Relaxed crystal structures

BaSrSi (Pnma), relaxed in r2SCAN:
{"group": "Pnma", "cell": {"a": 8.598, "b": 5.25, "c": 9.614}, "sites": [["Ba", "4c", 0.0259, 0.25, 0.6754], ["Sr", "4c", 0.1447, 0.25, 0.079], ["Si", "4c", 0.7671, 0.25, 0.1029]]}

BaGeSi (Pnma), relaxed in r2SCAN:
{"group": "Pnma", "cell": {"a": 9.108, "b": 6.796, "c": 11.679}, "sites": [["Ba", "4c", 0.0128, 0.25, 0.6913], ["Ba", "4c", 0.8432, 0.25, 0.0965], ["Si", "4c", 0.4135, 0.25, 0.0869], ["Si", "4c", 0.1991, 0.25, 0.9656], ["Ge", "8d", 0.1932, 0.0633, 0.1459]]}

BaSiI (I-4), relaxed in r2SCAN:
{"group": "I-4", "cell": {"a": 13.692, "c": 5.459}, "sites": [["Ba", "8g", 0.2113, 0.0805, 0.6569], ["Si", "8g", 0.0782, 0.0359, 0.1562], ["I", "8g", 0.3685, 0.1748, 0.1095]]}

BaSiBr (I-4), relaxed in r2SCAN:
{"group": "I-4", "cell": {"a": 12.996, "c": 5.497}, "sites": [["Ba", "8g", 0.2192, 0.0857, 0.6488], ["Si", "8g", 0.0822, 0.0391, 0.1532], ["Br", "8g", 0.3695, 0.1776, 0.0776]]}

BaSiI (I-42m), relaxed in r2SCAN:
{"group": "I-42m", "cell": {"a": 10.277, "c": 9.137}, "sites": [["Ba", "8i", 0.2081, 0.2081, 0.2885], ["Si", "8i", 0.0813, 0.0813, 0.5948], ["I", "8f", 0.3025, 0, 0]]}

RaSiI (I-4), relaxed in r2SCAN:
{"group": "I-4", "cell": {"a": 14.044, "c": 5.541}, "sites": [["Ra", "8g", 0.2126, 0.0789, 0.6573], ["Si", "8g", 0.0766, 0.0342, 0.1548], ["I", "8g", 0.3674, 0.1757, 0.1204]]}

RaSiI (I-42m), no spin, relaxed in r2SCAN:
{"group": "I-42m", "cell": {"a": 10.487, "c": 9.42}, "sites": [["Ra", "8i", 0.2085, 0.2085, 0.2874], ["Si", "8i", 0.08, 0.08, 0.5919], ["I", "8f", 0.3031, 0, 0]]}

BaSiAt (I-4), relaxed in r2SCAN:
{"group": "I-4", "cell": {"a": 13.924, "c": 5.481}, "sites": [["Ba", "8g", 0.2074, 0.0797, 0.6594], ["Si", "8g", 0.0772, 0.0349, 0.156], ["At", "8g", 0.3699, 0.1729, 0.1151]]}

BaSiI (Pmm2), relaxed in r2SCAN:
{"group": "Pmm2", "cell": {"a": 6.291, "b": 14.355, "c": 5.562}, "sites": [["Ba", "1a", 0, 0, 0], ["Ba", "1b", 0, 0.5, 0.1646], ["Ba", "2h", 0.5, 0.2156, 0.6513], ["Si", "2e", 0.3135, 0, 0.4835], ["Si", "2h", 0.5, 0.0812, 0.1656], ["I", "2g", 0, 0.336, 0.6662], ["I", "2h", 0.5, 0.3678, 0.1583]]}

BaPbSi (Pmn21), relaxed in r2SCAN:
{"group": "Pmn2_1", "cell": {"a": 7.051, "b": 9.819, "c": 11.924}, "sites": [["Ba", "2a", 0, 0.7988, 0.691], ["Ba", "2a", 0, 0.2352, 0.8158], ["Ba", "2a", 0, 0.6199, 0.0936], ["Ba", "2a", 0, 0.1048, 0.4074], ["Si", "2a", 0, 0.1465, 0.0932], ["Si", "2a", 0, 0.9453, 0.9731], ["Si", "4b", 0.1702, 0.9431, 0.1474], ["Pb", "2a", 0, 0.6957, 0.4063], ["Pb", "2a", 0, 0.4483, 0.5646], ["Pb", "4b", 0.2191, 0.4419, 0.3369]]}

BaGeSi (Pmn21), relaxed in r2SCAN:
{"group": "Pmn2_1", "cell": {"a": 6.802, "b": 9.101, "c": 11.652}, "sites": [["Ba", "2a", 0, 0.7677, 0.692], ["Ba", "2a", 0, 0.26, 0.8079], ["Ba", "2a", 0, 0.5933, 0.0948], ["Ba", "2a", 0, 0.0943, 0.4053], ["Si", "2a", 0, 0.1628, 0.0894], ["Si", "2a", 0, 0.9476, 0.9674], ["Si", "4b", 0.1757, 0.9452, 0.1447], ["Ge", "2a", 0, 0.6732, 0.4091], ["Ge", "2a", 0, 0.446, 0.54], ["Ge", "4b", 0.1864, 0.4428, 0.352]]}

RaBaSi (Pnma), relaxed in r2SCAN:
{"group": "Pnma", "cell": {"a": 8.733, "b": 5.471, "c": 10.145}, "sites": [["Ra", "4c", 0.0236, 0.25, 0.6722], ["Ba", "4c", 0.1444, 0.25, 0.0817], ["Si", "4c", 0.759, 0.25, 0.1026]]}

BaSiI (I41/a), relaxed in r2SCAN:
{"group": "I4_1/a", "origin": 1, "cell": {"a": 10.198, "c": 18.499}, "sites": [["Ba", "16f", 0.1766, 0.2363, 0.8943], ["Si", "16f", 0.0667, 0.0945, 0.0465], ["I", "16f", 0.207, 0.5346, 0.9907]]}

RaPbSi (Pmn21), relaxed in r2SCAN:
{"group": "Pmn2_1", "cell": {"a": 7.204, "b": 10.049, "c": 12.244}, "sites": [["Ra", "2a", 0, 0.7962, 0.692], ["Ra", "2a", 0, 0.2366, 0.8169], ["Ra", "2a", 0, 0.6197, 0.0958], ["Ra", "2a", 0, 0.1009, 0.4083], ["Si", "2a", 0, 0.144, 0.0942], ["Si", "2a", 0, 0.9478, 0.9775], ["Si", "4b", 0.1668, 0.9454, 0.1474], ["Pb", "2a", 0, 0.6905, 0.4078], ["Pb", "2a", 0, 0.4493, 0.562], ["Pb", "4b", 0.2142, 0.442, 0.3411]]}

BaGeSi (P21/m), relaxed in r2SCAN:
{"group": "P2_1/m", "cell": {"a": 9.102, "b": 6.802, "c": 11.653, "beta": 89.99}, "sites": [["Ba", "2e", 0.0123, 0.25, 0.6949], ["Ba", "2e", 0.5154, 0.25, 0.8108], ["Ba", "2e", 0.8446, 0.25, 0.0934], ["Ba", "2e", 0.343, 0.25, 0.4037], ["Si", "2e", 0.4127, 0.25, 0.0891], ["Si", "2e", 0.1982, 0.25, 0.9665], ["Si", "4f", 0.1953, 0.0743, 0.1439], ["Ge", "2e", 0.9234, 0.25, 0.4087], ["Ge", "2e", 0.6952, 0.25, 0.539], ["Ge", "4f", 0.6927, 0.0636, 0.3514]]}

BaGeSi (P3m1), relaxed in r2SCAN:
{"group": "P3m1", "cell": {"a": 6.955, "c": 8.877}, "sites": [["Ba", "1a", 0, 0, 0], ["Ba", "1a", 0, 0, 0.4925], ["Ba", "1b", "1/3", "2/3", 0.8393], ["Ba", "1c", "2/3", "1/3", 0.1484], ["Si", "1b", "1/3", "2/3", 0.4413], ["Si", "3d", 0.2188, 0.7812, 0.2212], ["Ge", "1c", "2/3", "1/3", 0.5405], ["Ge", "3d", 0.788, 0.212, 0.7726]]}
